Relaxed surfaces of CuReO4 (Fd-3m)

Miller indices refer to the conventional cell with roughly a = 8.6 Å. A slab's termination, or an adsorbate's site, needn't be the most stable one. Unless it was free, the lattice is the bulk crystal's, which may come from another functional.

A (111) slab with H2O added as an adsorbate (4 Cu, 2 H, 17 O and 4 Re atoms), relaxed in r2SCAN with the first 7 atoms held:
27
Lattice="6.0838 0 0 -3.0419 5.2687 0 0 0 23.2129" pbc="T T F"
O -1.511 2.755 6.528
O -2.937 5.209 6.523
O -0.102 5.201 6.514
Cu 4.556 0.88 6.628
O 1.531 2.63 6.849
Re -1.52 4.393 7.116
Re 1.526 2.634 8.555
O -1.517 4.399 8.849
O 0.085 1.805 9.098
O 2.968 1.807 9.098
O 1.52 4.299 9.09
Cu 4.564 0.879 9.862
Cu -1.517 4.413 11.299
O 1.548 1.028 11.506
O 0.112 3.455 11.499
O 2.938 3.463 11.48
O 4.571 0.848 11.871
Re 1.532 2.658 12.103
H -1.511 4.425 12.949
Re 4.571 0.888 13.622
O 1.538 2.673 13.807
O 4.543 2.523 14.149
O 3.169 0.095 14.244
O 5.994 0.125 14.229
Cu -1.499 4.416 14.48
O -1.525 4.207 16.284
H -1.353 5.021 16.769

A (111) slab with H2O added as an adsorbate (4 Cu, 2 H, 17 O and 4 Re atoms), relaxed in r2SCAN with the first 7 atoms held:
27
Lattice="6.0838 0 0 -3.0419 5.2687 0 0 0 23.2129" pbc="T T F"
O -1.511 2.755 6.528
O -2.937 5.209 6.523
O -0.102 5.201 6.514
Cu 4.556 0.88 6.628
O 1.531 2.63 6.849
Re -1.52 4.393 7.116
Re 1.526 2.634 8.555
O -1.506 4.399 8.859
O 0.087 1.81 9.112
O 2.968 1.805 9.093
O 1.523 4.297 9.095
Cu 4.566 0.877 9.83
Cu -1.422 4.404 10.854
O 3.016 3.473 11.535
O 1.584 0.997 11.605
O 0.157 3.471 11.655
O 4.512 0.874 11.812
Re 1.615 2.65 12.163
Re 4.656 0.877 13.549
O 1.708 2.667 13.881
O 0.05 0.075 13.981
O -1.35 2.516 14.122
O 3.301 0.08 14.315
Cu -1.376 4.409 14.414
H 2.693 3.352 15.592
O 3.307 3.763 16.221
H 3.664 3.025 16.724

A (111) slab with H2O added as an adsorbate (4 Cu, 2 H, 17 O and 4 Re atoms), relaxed in r2SCAN with the first 7 atoms held:
27
Lattice="6.0838 0 0 -3.0419 5.2687 0 0 0 23.2129" pbc="T T F"
O -1.511 2.755 6.528
O -2.937 5.209 6.523
O -0.102 5.201 6.514
Cu 4.556 0.88 6.628
O 1.531 2.63 6.849
Re -1.52 4.393 7.116
Re 1.526 2.634 8.555
O -1.507 4.399 8.859
O 0.088 1.811 9.114
O 2.967 1.804 9.093
O 1.523 4.297 9.096
Cu 4.564 0.877 9.831
Cu -1.428 4.411 10.851
O 3.008 3.475 11.533
O 1.573 1.002 11.608
O 0.149 3.477 11.657
O 4.5 0.873 11.814
Re 1.606 2.655 12.164
Re 4.647 0.876 13.551
O 1.702 2.674 13.883
O 0.039 0.069 13.98
O -1.346 2.515 14.122
O 3.291 0.086 14.324
Cu -1.383 4.411 14.449
H 2.658 3.409 15.596
O 3.319 3.753 16.219
H 3.677 2.966 16.639

A (111) slab with NH3 added as an adsorbate (4 Cu, 3 H, 1 N, 16 O and 4 Re atoms), relaxed in r2SCAN with the first 7 atoms held:
28
Lattice="6.0838 0 0 -3.0419 5.2687 0 0 0 23.2129" pbc="T T F"
O -1.511 2.755 6.528
O -2.937 5.209 6.523
O -0.102 5.201 6.514
Cu 4.556 0.88 6.628
O 1.531 2.63 6.849
Re -1.52 4.393 7.116
Re 1.526 2.634 8.555
O -1.516 4.396 8.859
O 0.088 1.807 9.104
O 2.967 1.807 9.101
O 1.52 4.296 9.099
Cu 4.566 0.876 9.82
Cu -1.454 4.355 10.856
O 1.59 0.944 11.61
O 0.145 3.421 11.619
O 3.013 3.428 11.605
O 4.618 0.837 11.798
Re 1.584 2.598 12.172
Re 4.641 0.834 13.538
O 1.585 2.6 13.888
O -0.015 0.036 14.136
O 3.239 0.022 14.177
O 4.605 2.462 14.154
Cu -1.426 4.335 14.47
N -1.426 4.344 16.646
H -0.827 3.61 17.002
H -2.36 4.2 17.011
H -1.083 5.233 16.988

A (111) slab with NH3 added as an adsorbate (4 Cu, 3 H, 1 N, 16 O and 4 Re atoms), relaxed in r2SCAN with the first 7 atoms held:
28
Lattice="6.0838 0 0 -3.0419 5.2687 0 0 0 23.2129" pbc="T T F"
O -1.511 2.755 6.528
O -2.937 5.209 6.523
O -0.102 5.201 6.514
Cu 4.556 0.88 6.628
O 1.531 2.63 6.849
Re -1.52 4.393 7.116
Re 1.526 2.634 8.555
O -1.528 4.403 8.859
O 0.083 1.809 9.094
O 2.962 1.807 9.116
O 1.52 4.298 9.091
Cu 4.565 0.877 9.827
Cu -1.598 4.441 10.851
O 0.036 3.494 11.532
O 1.472 1.022 11.63
O 2.895 3.489 11.635
O 4.614 0.854 11.809
Re 1.441 2.683 12.167
Re 4.492 0.919 13.546
O 1.354 2.728 13.887
O 3.013 0.164 14.04
O 4.405 2.577 14.046
O 5.847 0.132 14.339
Cu -1.708 4.492 14.805
H 0.253 3.301 15.58
N -0.402 3.786 16.2
H 0.122 4.504 16.683
H -0.733 3.12 16.887

A (111) slab (4 Cu, 16 O and 4 Re atoms), relaxed in r2SCAN with the first 7 atoms held:
24
Lattice="6.0838 0 0 -3.0419 5.2687 0 0 0 23.2129" pbc="T T F"
O -1.511 2.755 6.528
O -2.937 5.209 6.523
O -0.102 5.201 6.514
Cu 4.556 0.88 6.628
O 1.531 2.63 6.849
Re -1.52 4.393 7.116
Re 1.526 2.634 8.555
O -1.518 4.398 8.859
O 0.086 1.808 9.103
O 2.964 1.805 9.107
O 1.523 4.297 9.098
Cu 4.562 0.878 9.862
Cu -1.509 4.399 10.843
O 1.53 0.978 11.608
O 0.088 3.469 11.593
O 2.967 3.467 11.598
O 4.57 0.873 11.846
Re 1.527 2.642 12.147
Re 4.572 0.885 13.588
O 1.521 2.653 13.854
Cu -1.503 4.399 14.079
O 3.154 0.08 14.195
O 5.99 0.07 14.185
O 4.562 2.525 14.169
